Relaxed crystal structures

Cu2HgSiSe4 (I-42m), relaxed in r2SCAN:
{"group": "I-42m", "cell": {"a": 5.753, "c": 10.883}, "sites": [["Cu", "4d", 0, 0.5, 0.25], ["Hg", "2a", 0, 0, 0], ["Si", "2b", 0, 0, 0.5], ["Se", "8i", 0.2788, 0.2788, 0.1326]]}

Cu3Hg2Al3Te8 (P-4), relaxed in r2SCAN:
{"group": "P-4", "cell": {"a": 6.145, "c": 12.396}, "sites": [["Hg", "1a", 0, 0, 0], ["Hg", "1c", 0.5, 0.5, 0], ["Al", "1b", 0, 0, 0.5], ["Cu", "1d", 0.5, 0.5, 0.5], ["Cu", "2g", 0, 0.5, 0.265], ["Al", "2g", 0, 0.5, 0.74], ["Te", "4h", 0.2451, 0.2567, 0.1457], ["Te", "4h", 0.2524, 0.7434, 0.3814]]}

HgZn4Te5 (I-4), relaxed in r2SCAN:
{"group": "I-4", "cell": {"a": 9.795, "c": 6.208}, "sites": [["Hg", "2a", 0, 0, 0], ["Zn", "8g", 0.1963, 0.4005, -0.0002], ["Te", "2c", 0, 0.5, 0.25], ["Te", "8g", 0.2091, 0.8941, 0.2659]]}

HgMo2Se4 (P-3m1), relaxed in r2SCAN:
{"group": "P-3m1", "cell": {"a": 3.322, "c": 16.609}, "sites": [["Hg", "1a", 0, 0, 0], ["Mo", "2d", "1/3", "2/3", 0.2948], ["Se", "2d", "2/3", "1/3", 0.1952], ["Se", "2d", "2/3", "1/3", 0.3944]]}

HgBe4Te5 (I-4), relaxed in r2SCAN:
{"group": "I-4", "cell": {"a": 9.194, "c": 5.851}, "sites": [["Hg", "2a", 0, 0, 0], ["Be", "8g", 0.1936, 0.4007, -0.002], ["Te", "2c", 0, 0.5, 0.25], ["Te", "8g", 0.2186, 0.8884, 0.282]]}

CuHgBeAlTe4 (I-4), relaxed in r2SCAN:
{"group": "I-4", "cell": {"a": 6.102, "c": 11.938}, "sites": [["Hg", "2a", 0, 0, 0], ["Be", "2b", 0, 0, 0.5], ["Cu", "2c", 0, 0.5, 0.25], ["Al", "2d", 0, 0.5, 0.75], ["Te", "8g", 0.2723, 0.2799, 0.1275]]}

Be4HgPo4Te (I-4), relaxed in r2SCAN:
{"group": "I-4", "cell": {"a": 9.455, "c": 6.019}, "sites": [["Hg", "2a", 0, 0, 0], ["Be", "8g", 0.1887, 0.4029, 0.006], ["Te", "2c", 0, 0.5, 0.25], ["Po", "8g", 0.2198, 0.8879, 0.2813]]}

HgB4Se4 (P-3m1), relaxed in r2SCAN:
{"group": "P-3m1", "cell": {"a": 3.247, "c": 18.028}, "sites": [["Hg", "1a", 0, 0, 0], ["B", "2d", "1/3", "2/3", 0.2442], ["B", "2d", "1/3", "2/3", 0.3391], ["Se", "2d", "2/3", "1/3", 0.1924], ["Se", "2d", "2/3", "1/3", 0.3911]]}

Be4HgPo3Te2 (P1), relaxed in r2SCAN:
{"group": "P1", "cell": {"a": 7.262, "b": 7.273, "c": 7.299, "alpha": 99.79, "beta": 99.66, "gamma": 131.46}, "sites": [["Hg", "1a", 0, 0, 0], ["Be", "1a", 0.4006, 0.1892, 0.5814], ["Be", "1a", 0.6185, 0.8248, 0.4026], ["Be", "1a", 0.8151, 0.4155, 0.2145], ["Be", "1a", 0.1871, 0.5973, 0.7825], ["Te", "1a", 0.7533, 0.2549, 0.4949], ["Po", "1a", 0.1761, 0.5071, 0.1054], ["Po", "1a", 0.3987, 0.0697, 0.8898], ["Po", "1a", 0.5027, 0.6102, 0.6623], ["Te", "1a", 0.9444, 0.8369, 0.3282]]}

Be8Hg2Po7Te3 (P1), relaxed in r2SCAN:
{"group": "P1", "cell": {"a": 9.418, "b": 9.422, "c": 5.997, "alpha": 90.08, "beta": 89.99, "gamma": 89.88}, "sites": [["Hg", "1a", 0, 0, 0], ["Hg", "1a", 0.4989, 0.4978, 0.5046], ["Be", "1a", 0.1856, 0.3957, 1.0037], ["Be", "1a", 0.8106, 0.5939, 0.0133], ["Be", "1a", 0.4009, 0.8097, 1], ["Be", "1a", 0.5959, 0.1865, 1.0024], ["Be", "1a", 0.6868, 0.9012, 0.5115], ["Be", "1a", 0.304, 0.099, 0.518], ["Be", "1a", 0.9082, 0.3063, 0.5065], ["Be", "1a", 0.0961, 0.6859, 0.4968], ["Te", "1a", 0, 0.4952, 0.2553], ["Te", "1a", 0.497, -0.0009, 0.7559], ["Te", "1a", 0.1106, 0.2175, 0.726], ["Po", "1a", 0.2175, 0.8877, 0.2877], ["Po", "1a", 0.7812, 0.1102, 0.2884], ["Po", "1a", 0.8866, 0.7776, 0.7238], ["Po", "1a", 0.7194, 0.3849, 0.7871], ["Po", "1a", 0.2781, 0.6092, 0.7868], ["Po", "1a", 0.3849, 0.2775, 0.2248], ["Po", "1a", 0.6108, 0.718, 0.2239]]}

HgBe4Te5 (C2), relaxed in r2SCAN:
{"group": "C2", "cell": {"a": 12.937, "b": 5.826, "c": 13.16, "beta": 89.46}, "sites": [["Hg", "4c", 0.1482, 0.25, 0.0521], ["Be", "4c", 0.4548, 0.244, 0.1649], ["Be", "4c", 0.7544, 0.25, 0.2675], ["Be", "4c", 0.0519, 0.253, 0.3578], ["Be", "4c", 0.3521, 0.2542, 0.4513], ["Te", "2a", 0, 0.9229, 0], ["Te", "4c", 0.3129, -0.0113, 0.1277], ["Te", "4c", 0.6024, 0.0206, 0.222], ["Te", "4c", 0.9044, 0.0042, 0.3072], ["Te", "4c", 0.2015, 0.0089, 0.407], ["Te", "2b", 0, 0.5045, 0.5]]}

HgBe4Te5 (I-4m2), relaxed in r2SCAN:
{"group": "I-4m2", "cell": {"a": 4.094, "c": 29.724}, "sites": [["Hg", "2a", 0, 0, 0], ["Be", "4e", 0, 0, 0.3905], ["Be", "4e", 0, 0, 0.2033], ["Te", "4f", 0, 0.5, 0.0641], ["Te", "4f", 0, 0.5, 0.8434], ["Te", "2c", 0, 0.5, 0.25]]}
